Relaxed structures from a DFT study of the reaction N-H* + N-SiH2(NHtBu)* → (N)2SiH2* + tBuNH2 (later ligand exchange; following N-H* + SiH2(NHtBu)2 → N-SiH2(NHtBu)* + tBuNH2; the grafted Si is bonded to one NH of the surface) on β-Si3N4(0001) with 6.0 NH2 and 6.0 NH per nm²

They can include metastable forms and reference structures, such as a clean host or a free molecule. Learned potentials proposed many of the starting structures, and made any amorphous part.

A slab (C4H56N70Si46), relaxed in r2SCAN+rVV10 with the first 60 atoms held:
176
Lattice="13.1581 0 0 -6.5791 11.3953 0 0 0 27.5" pbc="T T F"
H 10.907 0.976 6
H 6.859 1.361 6
H 1.971 1.461 6
H 4.328 4.775 6
H 0.28 5.159 6
H 8.55 5.26 6
H -2.251 8.573 6
H 6.859 8.958 6
H 1.971 9.058 6
H 4.546 1.866 6.36
H -0.657 2.727 6.36
H 9.269 3.005 6.359
H -2.033 5.664 6.36
H 5.922 6.525 6.36
H 2.689 6.803 6.359
H 4.546 9.463 6.36
H -0.657 10.323 6.36
H -3.89 10.602 6.359
N 8.772 0 7.197
Si 10.487 0.212 7.197
Si 7.731 1.379 7.197
Si 1.52 2.207 7.197
N -0.203 2.392 7.197
N 4.609 2.426 7.197
N 8.752 2.779 7.197
N 2.193 3.798 7.197
Si 3.908 4.011 7.197
Si 1.152 5.177 7.197
Si 8.099 6.006 7.197
N -1.97 6.225 7.197
N 6.376 6.191 7.197
N 2.173 6.577 7.197
N -4.386 7.597 7.197
Si -2.672 7.809 7.197
Si 7.731 8.975 7.197
Si 1.52 9.804 7.197
N -0.203 9.989 7.197
N 4.609 10.023 7.197
N -4.406 10.375 7.197
N 4.386 0 8.649
N 10.985 1.02 8.649
N 1.97 1.372 8.649
N 6.783 1.406 8.649
Si 5.059 1.591 8.649
Si -1.152 2.42 8.649
Si 9.251 3.586 8.649
N -2.193 3.799 8.649
N 4.406 4.818 8.649
N 0.203 5.205 8.649
N 8.549 5.171 8.649
Si -1.52 5.389 8.649
Si 5.427 6.218 8.649
Si 2.672 7.384 8.649
N 4.386 7.597 8.649
N -2.173 8.617 8.649
N 1.97 8.969 8.649
N 6.782 9.003 8.649
Si 5.059 9.188 8.649
Si -1.152 10.017 8.649
Si -3.908 11.183 8.649
Si 10.492 0.201 10.101
Si 7.738 1.39 10.103
Si 1.506 2.208 10.101
N -0.218 2.392 10.093
N 4.618 2.413 10.095
N 8.76 2.792 10.094
N 2.193 3.799 10.132
Si 3.914 3.998 10.102
Si 1.159 5.19 10.101
Si 8.085 6.006 10.102
N -1.963 6.212 10.093
N 6.36 6.192 10.095
N 2.182 6.591 10.096
N -4.386 7.597 10.131
Si -2.665 7.798 10.102
Si 7.738 8.987 10.102
Si 1.505 9.802 10.104
N -0.219 9.987 10.094
N 4.616 10.009 10.095
N -4.399 10.389 10.094
N 2.192 11.393 10.133
N 4.386 0 11.647
N 10.988 1.005 11.552
N 1.955 1.376 11.554
N 6.797 1.419 11.557
Si 5.078 1.586 11.556
Si -1.163 2.409 11.553
Si 9.244 3.601 11.557
N -2.194 3.799 11.648
N 4.411 4.802 11.556
N 0.214 5.224 11.554
N 8.53 5.175 11.556
Si -1.507 5.386 11.555
Si 5.417 6.207 11.556
Si 2.667 7.398 11.559
N -2.168 8.601 11.556
N 1.947 8.968 11.562
N 6.794 9.016 11.556
Si 5.075 9.186 11.556
Si -1.163 10.006 11.556
Si -3.911 11.199 11.555
N 4.386 7.598 11.655
N -0.152 2.423 12.93
N 4.566 2.451 12.937
N 8.749 2.728 12.939
N 6.421 6.22 12.939
N -2.026 6.252 12.935
N 2.188 6.511 12.948
N -0.158 10.023 12.937
N 4.565 10.061 12.935
N -4.407 10.323 12.937
Si 10.476 0.24 13.021
Si 7.719 1.366 13.027
Si 1.54 2.206 13.018
Si 3.9 4.02 13.017
Si 1.14 5.152 13.016
Si 8.116 6.008 13.02
Si -2.685 7.827 13.019
Si 7.722 8.962 13.019
Si 1.534 9.811 13.024
N 8.772 0.002 13.193
N 2.196 3.797 13.184
N 8.769 7.599 13.184
H 4.164 1.818 13.627
H 9.505 2.68 13.622
H -0.489 3.105 13.609
H -2.455 5.618 13.61
H 2.981 6.395 13.583
H 6.082 6.898 13.62
H 4.197 9.425 13.637
H -3.653 10.281 13.622
H -0.5 10.701 13.618
H 1.954 7.949 14.342
N 10.92 1.164 14.409
N 6.72 1.288 14.428
N 2.098 1.377 14.428
N 4.338 4.93 14.422
N 0.115 5.066 14.401
N 8.678 5.178 14.427
N -2.242 8.731 14.424
N 6.722 8.896 14.431
N 2.029 8.959 14.439
H 11.9 1.376 14.523
H -0.575 5.794 14.517
H -1.262 8.946 14.547
H 1.782 0.428 14.567
H 6.068 2.035 14.608
H 8.372 4.226 14.564
H 5.319 5.137 14.55
H 6.082 9.662 14.586
H 10.513 0.833 15.273
H 7.17 0.953 15.269
H 2.039 1.916 15.28
H 3.914 4.602 15.279
H 0.579 4.851 15.271
H 8.621 5.714 15.282
H -2.655 8.4 15.285
H 7.228 8.669 15.276
H 0.205 7.536 15.934
Si 2.363 9.584 15.997
H 3.709 10.221 16.092
H 2.135 5.91 16.297
H 1.358 10.642 16.319
C 0.129 7.67 17.015
N 2.45 8.386 17.216
H -0.216 8.688 17.214
C 1.963 5.999 17.371
H -0.625 6.975 17.389
H 1.243 5.239 17.689
C 1.469 7.413 17.699
H 3.353 8.272 17.652
H 2.911 5.8 17.881
C 1.308 7.561 19.214
H 0.943 8.559 19.459
H 0.606 6.823 19.609
H 2.268 7.416 19.717

A slab (C4H56N70Si46), relaxed in r2SCAN+rVV10 with the first 60 atoms held:
176
Lattice="13.1581 0 0 -6.5791 11.3953 0 0 0 27.5" pbc="T T F"
H 10.907 0.976 6
H 6.859 1.361 6
H 1.971 1.461 6
H 4.328 4.775 6
H 0.28 5.159 6
H 8.55 5.26 6
H -2.251 8.573 6
H 6.859 8.958 6
H 1.971 9.058 6
H 4.546 1.866 6.36
H -0.657 2.727 6.36
H 9.269 3.005 6.359
H -2.033 5.664 6.36
H 5.922 6.525 6.36
H 2.689 6.803 6.359
H 4.546 9.463 6.36
H -0.657 10.323 6.36
H -3.89 10.602 6.359
N 8.772 0 7.197
Si 10.487 0.212 7.197
Si 7.731 1.379 7.197
Si 1.52 2.207 7.197
N -0.203 2.392 7.197
N 4.609 2.426 7.197
N 8.752 2.779 7.197
N 2.193 3.798 7.197
Si 3.908 4.011 7.197
Si 1.152 5.177 7.197
Si 8.099 6.006 7.197
N -1.97 6.225 7.197
N 6.376 6.191 7.197
N 2.173 6.577 7.197
N -4.386 7.597 7.197
Si -2.672 7.809 7.197
Si 7.731 8.975 7.197
Si 1.52 9.804 7.197
N -0.203 9.989 7.197
N 4.609 10.023 7.197
N -4.406 10.375 7.197
N 4.386 0 8.649
N 10.985 1.02 8.649
N 1.97 1.372 8.649
N 6.783 1.406 8.649
Si 5.059 1.591 8.649
Si -1.152 2.42 8.649
Si 9.251 3.586 8.649
N -2.193 3.799 8.649
N 4.406 4.818 8.649
N 0.203 5.205 8.649
N 8.549 5.171 8.649
Si -1.52 5.389 8.649
Si 5.427 6.218 8.649
Si 2.672 7.384 8.649
N 4.386 7.597 8.649
N -2.173 8.617 8.649
N 1.97 8.969 8.649
N 6.782 9.003 8.649
Si 5.059 9.188 8.649
Si -1.152 10.017 8.649
Si -3.908 11.183 8.649
Si 10.491 0.201 10.1
Si 7.738 1.389 10.102
Si 1.506 2.209 10.101
N -0.218 2.393 10.094
N 4.616 2.413 10.094
N 8.761 2.791 10.094
N 2.193 3.8 10.131
Si 3.914 3.998 10.101
Si 1.159 5.19 10.102
Si 8.085 6.006 10.101
N -1.961 6.211 10.095
N 6.36 6.191 10.095
N 2.181 6.593 10.098
N -4.386 7.596 10.129
Si -2.665 7.797 10.101
Si 7.739 8.986 10.101
Si 1.506 9.802 10.107
N -0.219 9.987 10.094
N 4.615 10.009 10.094
N -4.399 10.389 10.094
N 2.192 11.393 10.13
N 4.384 0 11.646
N 10.99 1.004 11.552
N 1.954 1.377 11.554
N 6.795 1.421 11.554
Si 5.076 1.586 11.555
Si -1.162 2.409 11.555
Si 9.246 3.601 11.556
N -2.193 3.799 11.649
N 4.411 4.801 11.556
N 0.216 5.223 11.557
N 8.53 5.174 11.555
Si -1.505 5.386 11.557
Si 5.416 6.206 11.556
Si 2.666 7.401 11.561
N -2.17 8.6 11.554
N 1.945 8.971 11.57
N 6.795 9.013 11.554
Si 5.077 9.184 11.552
Si -1.165 10.006 11.554
Si -3.913 11.199 11.555
N 4.386 7.597 11.654
N -0.155 2.418 12.935
N 4.568 2.449 12.939
N 8.75 2.729 12.939
N 6.42 6.215 12.939
N -2.021 6.252 12.939
N -0.162 10.026 12.936
N 4.57 10.059 12.931
N -4.409 10.323 12.936
Si 10.476 0.235 13.016
Si 7.721 1.366 13.02
Si 1.538 2.206 13.019
Si 3.901 4.019 13.016
Si 1.144 5.154 13.019
Si 8.115 6.005 13.019
N 2.185 6.517 12.95
Si -2.688 7.826 13.015
Si 7.721 8.961 13.018
Si 1.53 9.818 13.033
N 8.773 0.006 13.166
N 2.197 3.795 13.179
N 8.767 7.596 13.18
H 4.155 1.816 13.624
H 9.506 2.682 13.622
H -0.496 3.089 13.623
H -2.446 5.619 13.616
H 2.969 6.415 13.597
H 6.081 6.895 13.619
H 4.239 9.419 13.646
H -3.655 10.278 13.621
H -0.505 10.705 13.616
N 10.912 1.132 14.423
N 6.731 1.282 14.432
N 2.1 1.377 14.428
N 4.338 4.923 14.426
N 0.136 5.074 14.419
N 8.678 5.178 14.427
H 1.851 7.973 14.38
N -2.248 8.738 14.415
N 6.723 8.889 14.429
H -0.547 5.808 14.536
H -1.266 8.948 14.526
N 1.977 8.98 14.477
H 1.785 0.427 14.565
H 11.89 1.334 14.572
H 6.072 2.027 14.599
H 8.372 4.225 14.566
H 5.319 5.13 14.552
H 6.091 9.656 14.606
H 10.453 0.834 15.273
H 7.226 1.018 15.273
H 2.033 1.915 15.281
H 3.925 4.57 15.279
H 0.634 4.899 15.281
H 8.624 5.714 15.281
H -2.648 8.398 15.278
H 7.214 8.624 15.272
Si 2.534 9.527 16.003
H -0.155 7.48 16.06
H 2.287 10.993 16.051
H 3.996 9.297 16.203
H -0.233 10.04 16.223
C -0.207 7.423 17.148
C -0.291 9.919 17.308
H -1.256 7.326 17.444
N 1.852 8.756 17.372
H 0.32 6.519 17.466
H -1.347 9.862 17.576
C 0.443 8.663 17.773
H 0.139 10.809 17.773
H 2.443 8.109 17.873
C 0.377 8.565 19.297
H 0.908 7.676 19.647
H -0.657 8.494 19.64
H 0.839 9.442 19.754

A slab (C4H56N70Si46), relaxed in r2SCAN+rVV10 with the first 60 atoms held:
176
Lattice="13.1581 0 0 -6.5791 11.3953 0 0 0 27.5" pbc="T T F"
H 10.907 0.976 6
H 6.859 1.361 6
H 1.971 1.461 6
H 4.328 4.775 6
H 0.28 5.159 6
H 8.55 5.26 6
H -2.251 8.573 6
H 6.859 8.958 6
H 1.971 9.058 6
H 4.546 1.866 6.36
H -0.657 2.727 6.36
H 9.269 3.005 6.359
H -2.033 5.664 6.36
H 5.922 6.525 6.36
H 2.689 6.803 6.359
H 4.546 9.463 6.36
H -0.657 10.323 6.36
H -3.89 10.602 6.359
N 8.772 0 7.197
Si 10.487 0.212 7.197
Si 7.731 1.379 7.197
Si 1.52 2.207 7.197
N -0.203 2.392 7.197
N 4.609 2.426 7.197
N 8.752 2.779 7.197
N 2.193 3.798 7.197
Si 3.908 4.011 7.197
Si 1.152 5.177 7.197
Si 8.099 6.006 7.197
N -1.97 6.225 7.197
N 6.376 6.191 7.197
N 2.173 6.577 7.197
N -4.386 7.597 7.197
Si -2.672 7.809 7.197
Si 7.731 8.975 7.197
Si 1.52 9.804 7.197
N -0.203 9.989 7.197
N 4.609 10.023 7.197
N -4.406 10.375 7.197
N 4.386 0 8.649
N 10.985 1.02 8.649
N 1.97 1.372 8.649
N 6.783 1.406 8.649
Si 5.059 1.591 8.649
Si -1.152 2.42 8.649
Si 9.251 3.586 8.649
N -2.193 3.799 8.649
N 4.406 4.818 8.649
N 0.203 5.205 8.649
N 8.549 5.171 8.649
Si -1.52 5.389 8.649
Si 5.427 6.218 8.649
Si 2.672 7.384 8.649
N 4.386 7.597 8.649
N -2.173 8.617 8.649
N 1.97 8.969 8.649
N 6.782 9.003 8.649
Si 5.059 9.188 8.649
Si -1.152 10.017 8.649
Si -3.908 11.183 8.649
Si 10.492 0.201 10.102
Si 7.738 1.39 10.103
Si 1.506 2.208 10.102
N -0.219 2.393 10.095
N 4.617 2.413 10.095
N 8.761 2.792 10.095
N 2.193 3.799 10.131
Si 3.914 3.998 10.101
Si 1.159 5.188 10.102
Si 8.086 6.006 10.102
N -1.961 6.212 10.095
N 6.361 6.19 10.094
N 2.182 6.59 10.094
N -4.386 7.596 10.13
Si -2.664 7.797 10.102
Si 7.739 8.986 10.1
Si 1.505 9.803 10.103
N -0.22 9.989 10.093
N 4.616 10.01 10.094
N -4.4 10.389 10.095
N 2.192 11.393 10.129
N 4.383 0.002 11.646
N 10.99 1.003 11.556
N 1.951 1.377 11.557
N 6.796 1.421 11.556
Si 5.077 1.587 11.557
Si -1.163 2.408 11.557
Si 9.246 3.601 11.558
N -2.193 3.799 11.65
N 4.411 4.8 11.556
N 0.216 5.22 11.557
N 8.533 5.175 11.556
Si -1.505 5.386 11.557
Si 5.419 6.205 11.556
Si 2.669 7.4 11.553
N -2.17 8.601 11.555
N 1.946 8.969 11.561
N 6.795 9.013 11.554
Si 5.077 9.184 11.553
Si -1.167 10.008 11.553
Si -3.914 11.2 11.556
N 4.388 7.596 11.653
N -0.157 2.419 12.938
N 4.571 2.452 12.942
N 8.75 2.727 12.94
N 6.425 6.215 12.937
N -2.016 6.253 12.937
N 2.194 6.507 12.937
N -0.162 10.028 12.93
N 4.567 10.055 12.932
N -4.409 10.323 12.939
Si 10.477 0.232 13.022
Si 7.722 1.363 13.024
Si 1.537 2.205 13.022
Si 3.9 4.02 13.017
Si 1.143 5.153 13.019
Si 8.121 6.006 13.02
Si -2.68 7.827 13.021
Si 7.722 8.959 13.016
Si 1.529 9.818 13.021
N 8.774 0.001 13.173
N 2.196 3.794 13.184
N -4.386 7.598 13.183
H 4.165 1.819 13.63
H 9.501 2.687 13.628
H -0.505 3.08 13.631
H -2.425 5.62 13.624
H 2.98 6.402 13.581
H 6.087 6.893 13.618
H 4.196 9.422 13.634
H -3.654 10.281 13.622
H -0.51 10.692 13.621
H 1.826 7.923 14.242
N 10.91 1.121 14.436
N 6.735 1.278 14.436
N 2.098 1.377 14.431
N 4.337 4.936 14.424
N 0.148 5.1 14.429
N 8.679 5.179 14.429
N -2.238 8.726 14.428
N 1.986 8.919 14.416
N 6.719 8.884 14.427
H 1.783 0.429 14.574
H 11.89 1.312 14.586
H 6.084 2.027 14.618
H 8.371 4.23 14.579
H 5.323 5.115 14.56
H -0.513 5.853 14.558
H -1.257 8.92 14.571
H 6.086 9.654 14.598
H 10.468 0.778 15.28
H 7.225 0.989 15.272
H 2.042 1.918 15.283
H 3.903 4.606 15.276
H 0.649 4.901 15.284
H 8.653 5.72 15.282
H -2.676 8.411 15.282
H 7.229 8.655 15.269
H 4.323 8.178 15.711
Si 2.303 9.31 16.043
H 2.234 10.791 16.213
N 3.856 8.686 16.454
H 6.175 7.458 17.021
H 1.271 8.747 16.969
H 4.047 6.158 17.419
H 6.276 9.162 17.507
C 5.847 8.192 17.764
C 4.321 8.275 17.783
H 2.654 6.941 18.179
C 3.745 6.903 18.16
H 4.289 10.302 18.546
H 6.232 7.884 18.738
C 3.882 9.323 18.805
H 2.793 9.401 18.845
H 4.097 6.575 19.141
H 4.231 9.053 19.803

A slab (C4H56N70Si46), relaxed in r2SCAN+rVV10 with the first 60 atoms held:
176
Lattice="13.1581 0 0 -6.5791 11.3953 0 0 0 27.5" pbc="T T F"
H 10.907 0.976 6
H 6.859 1.361 6
H 1.971 1.461 6
H 4.328 4.775 6
H 0.28 5.159 6
H 8.55 5.26 6
H -2.251 8.573 6
H 6.859 8.958 6
H 1.971 9.058 6
H 4.546 1.866 6.36
H -0.657 2.727 6.36
H 9.268 3.005 6.359
H -2.033 5.664 6.36
H 5.922 6.525 6.36
H 2.69 6.803 6.359
H 4.546 9.463 6.36
H -0.657 10.323 6.36
H -3.89 10.602 6.359
N 8.772 0 7.197
Si 10.487 0.212 7.197
Si 7.731 1.378 7.197
Si 1.52 2.207 7.197
N -0.203 2.392 7.197
N 4.609 2.426 7.197
N 8.752 2.779 7.197
N 2.193 3.798 7.197
Si 3.908 4.011 7.197
Si 1.152 5.177 7.197
Si 8.099 6.006 7.197
N -1.97 6.225 7.197
N 6.376 6.19 7.197
N 2.173 6.577 7.197
N -4.386 7.597 7.197
Si -2.672 7.809 7.197
Si 7.731 8.975 7.197
Si 1.52 9.804 7.197
N -0.203 9.989 7.197
N 4.609 10.023 7.197
N -4.406 10.375 7.197
N 4.386 0 8.649
N 10.985 1.02 8.649
N 1.97 1.372 8.649
N 6.782 1.406 8.649
Si 5.059 1.591 8.649
Si -1.152 2.42 8.649
Si 9.251 3.586 8.649
N -2.193 3.798 8.649
N 4.406 4.818 8.649
N 0.203 5.205 8.649
N 8.549 5.171 8.649
Si -1.52 5.39 8.649
Si 5.427 6.218 8.649
Si 2.672 7.384 8.649
N 4.386 7.597 8.649
N -2.173 8.617 8.649
N 1.97 8.969 8.649
N 6.782 9.003 8.649
Si 5.059 9.188 8.649
Si -1.152 10.017 8.649
Si -3.908 11.183 8.649
Si 10.492 0.201 10.102
Si 7.738 1.39 10.102
Si 1.505 2.208 10.102
N -0.219 2.392 10.095
N 4.618 2.414 10.095
N 8.76 2.792 10.094
N 2.192 3.799 10.132
Si 3.914 3.998 10.102
Si 1.158 5.189 10.102
Si 8.085 6.006 10.102
N -1.962 6.211 10.095
N 6.36 6.191 10.095
N 2.182 6.59 10.095
N -4.386 7.597 10.131
Si -2.665 7.797 10.102
Si 7.738 8.987 10.102
Si 1.505 9.803 10.104
N -0.219 9.987 10.094
N 4.617 10.01 10.096
N -4.399 10.389 10.095
N 2.193 11.393 10.131
N 4.384 0.003 11.646
N 10.988 1.003 11.555
N 1.952 1.377 11.556
N 6.798 1.418 11.554
Si 5.08 1.588 11.557
Si -1.164 2.408 11.557
Si 9.244 3.6 11.558
N 4.41 4.802 11.556
N 0.215 5.222 11.557
N 8.531 5.176 11.557
Si -1.506 5.384 11.557
Si 5.417 6.207 11.556
Si 2.669 7.4 11.555
N -2.17 8.601 11.556
N 1.946 8.969 11.562
N 6.796 9.017 11.558
Si 5.077 9.186 11.556
Si -1.167 10.008 11.552
Si -3.912 11.2 11.556
N 10.963 3.797 11.65
N 4.387 7.599 11.652
N -0.155 2.422 12.936
N 4.571 2.456 12.938
N 8.743 2.728 12.939
N 6.422 6.22 12.938
N -2.021 6.25 12.937
N 2.191 6.511 12.941
N -0.164 10.027 12.932
N 4.565 10.058 12.936
N -4.404 10.323 12.938
Si 10.473 0.236 13.022
Si 7.717 1.364 13.028
Si 1.539 2.208 13.021
Si 3.901 4.021 13.018
Si 1.144 5.155 13.019
Si 8.117 6.007 13.021
Si -2.683 7.824 13.018
Si 7.724 8.962 13.021
Si 1.527 9.815 13.021
N 2.196 3.797 13.184
N -4.387 7.598 13.187
N 2.192 11.394 13.183
H 4.181 1.823 13.634
H 9.495 2.686 13.627
H -0.499 3.091 13.623
H -2.437 5.617 13.62
H 2.978 6.409 13.585
H 6.08 6.894 13.621
H 4.214 9.421 13.645
H -3.651 10.285 13.624
H -0.508 10.709 13.607
H 1.834 7.927 14.301
N 10.906 1.151 14.419
N 6.737 1.271 14.432
N 2.098 1.377 14.43
N 4.334 4.935 14.422
N 0.144 5.097 14.426
N 8.675 5.176 14.429
N -2.226 8.722 14.427
N 1.966 8.928 14.438
N 6.723 8.897 14.432
H -0.524 5.845 14.548
H -1.237 8.904 14.532
H 1.779 0.428 14.564
H 11.885 1.351 14.565
H 8.363 4.225 14.567
H 5.314 5.135 14.565
H 6.09 9.668 14.592
H 6.089 2.003 14.67
H 7.135 0.782 15.225
H 10.456 0.844 15.271
H 2.023 1.913 15.284
H 3.888 4.633 15.277
H 0.646 4.911 15.283
H 8.618 5.712 15.284
H -2.629 8.367 15.284
H 7.219 8.653 15.278
Si 2.332 9.42 16.025
H 3.625 10.15 16.151
H 0.179 10.161 16.471
N 1.12 10.505 16.628
H 2.475 8.162 16.819
H 8.598 1.628 16.873
H 6.135 1.182 17.27
H 9.82 0.559 17.582
C 8.828 0.988 17.729
C 1.192 11.287 17.88
C 6.404 0.536 18.108
H -0.948 11.166 18.213
H 8.862 1.609 18.627
H 2.523 9.935 18.942
H 6.41 1.137 19.018
C 1.542 10.396 19.078
H 0.807 9.597 19.188
H 1.567 10.974 20.005

A slab (H45N69Si46), relaxed in r2SCAN+rVV10 with the first 60 atoms held:
160
Lattice="13.1581 0 0 -6.5791 11.3953 0 0 0 27.5" pbc="T T F"
H 10.907 0.976 6
H 6.859 1.361 6
H 1.971 1.461 6
H 4.328 4.775 6
H 0.28 5.159 6
H 8.55 5.26 6
H -2.251 8.573 6
H 6.859 8.958 6
H 1.971 9.058 6
H 4.546 1.866 6.36
H -0.657 2.727 6.36
H 9.268 3.005 6.359
H -2.033 5.664 6.36
H 5.922 6.525 6.36
H 2.69 6.803 6.359
H 4.546 9.463 6.36
H -0.657 10.323 6.36
H -3.89 10.602 6.359
N 8.772 0 7.197
Si 10.487 0.212 7.197
Si 7.731 1.378 7.197
Si 1.52 2.207 7.197
N -0.203 2.392 7.197
N 4.609 2.426 7.197
N 8.752 2.779 7.197
N 2.193 3.798 7.197
Si 3.908 4.011 7.197
Si 1.152 5.177 7.197
Si 8.099 6.006 7.197
N -1.97 6.225 7.197
N 6.376 6.19 7.197
N 2.173 6.577 7.197
N -4.386 7.597 7.197
Si -2.672 7.809 7.197
Si 7.731 8.975 7.197
Si 1.52 9.804 7.197
N -0.203 9.989 7.197
N 4.609 10.023 7.197
N -4.406 10.375 7.197
N 4.386 0 8.649
N 10.985 1.02 8.649
N 1.97 1.372 8.649
N 6.782 1.406 8.649
Si 5.059 1.591 8.649
Si -1.152 2.42 8.649
Si 9.251 3.586 8.649
N -2.193 3.798 8.649
N 4.406 4.818 8.649
N 0.203 5.205 8.649
N 8.549 5.171 8.649
Si -1.52 5.39 8.649
Si 5.427 6.218 8.649
Si 2.672 7.384 8.649
N 4.386 7.597 8.649
N -2.173 8.617 8.649
N 1.97 8.969 8.649
N 6.782 9.003 8.649
Si 5.059 9.188 8.649
Si -1.152 10.017 8.649
Si -3.908 11.183 8.649
N 8.777 0.003 10.115
Si 10.497 0.195 10.099
Si 7.743 1.391 10.097
Si 1.509 2.207 10.101
N -0.215 2.392 10.092
N 4.618 2.411 10.095
N 8.763 2.794 10.095
N 2.196 3.797 10.13
Si 3.916 3.997 10.102
Si 1.159 5.184 10.099
Si 8.085 6.01 10.102
N -1.967 6.211 10.095
N 6.36 6.194 10.096
N 2.18 6.584 10.088
N 8.767 7.604 10.139
Si -2.667 7.8 10.105
Si 7.729 8.994 10.113
Si 1.508 9.809 10.09
N -0.217 9.989 10.094
N 4.617 10.002 10.116
N -4.397 10.389 10.095
N 6.802 1.422 11.549
Si 2.657 7.398 11.544
N 1.955 8.974 11.527
Si -3.889 11.202 11.546
N 11.016 0.985 11.552
N 1.964 1.374 11.552
Si 5.087 1.584 11.553
Si -1.155 2.406 11.554
Si 9.245 3.605 11.557
N 10.966 3.792 11.647
N 4.416 4.795 11.558
N 0.214 5.209 11.551
N 8.53 5.179 11.557
Si -1.505 5.38 11.554
Si 5.413 6.205 11.556
N 4.379 7.591 11.647
N -2.159 8.595 11.56
N 6.788 9.039 11.585
Si 5.06 9.184 11.598
Si -1.145 9.994 11.566
N -2.171 11.39 11.648
N -0.146 2.418 12.933
N 4.576 2.446 12.936
N 8.748 2.74 12.942
N -2.015 6.244 12.938
N 6.423 6.229 12.936
N 2.175 6.505 12.921
N -4.369 10.33 12.927
Si 10.489 0.226 13.011
Si 7.732 1.368 13.009
Si 1.548 2.201 13.018
Si 3.905 4.013 13.02
Si 1.145 5.148 13.012
Si 8.117 6.012 13.021
Si -2.673 7.818 13.024
Si 7.757 8.979 13.026
Si 1.562 9.815 12.998
N -0.137 9.982 12.958
N 4.513 9.99 13.034
N 8.787 0.015 13.115
N 2.2 3.79 13.181
N -4.381 7.597 13.18
H 4.178 1.813 13.627
H 9.508 2.684 13.621
H -0.48 3.102 13.613
H -2.427 5.611 13.623
H 2.933 6.455 13.601
H 6.042 6.848 13.648
H -3.614 10.286 13.61
H -0.468 10.67 13.635
N 10.917 1.152 14.404
N 6.745 1.257 14.42
N 2.108 1.371 14.426
N 4.346 4.898 14.433
N 0.146 5.078 14.421
N 8.67 5.183 14.431
N -2.24 8.716 14.434
N 2.217 9.023 14.374
Si 3.952 9.092 14.436
H 11.895 1.375 14.524
H 1.851 8.087 14.509
N 6.839 9.011 14.489
H 1.824 0.412 14.557
H 6.091 2 14.613
H 8.368 4.229 14.566
H 5.326 5.082 14.592
H -0.516 5.828 14.557
H 4.425 7.701 14.562
H -1.263 8.921 14.585
H 6.421 9.893 14.752
H 10.512 0.812 15.265
H 7.225 0.947 15.253
H 2.041 1.901 15.283
H 3.883 4.603 15.281
H 0.645 4.869 15.274
H 8.627 5.716 15.287
H -2.69 8.41 15.285
H 7.312 8.606 15.284
H 4.375 9.849 15.646
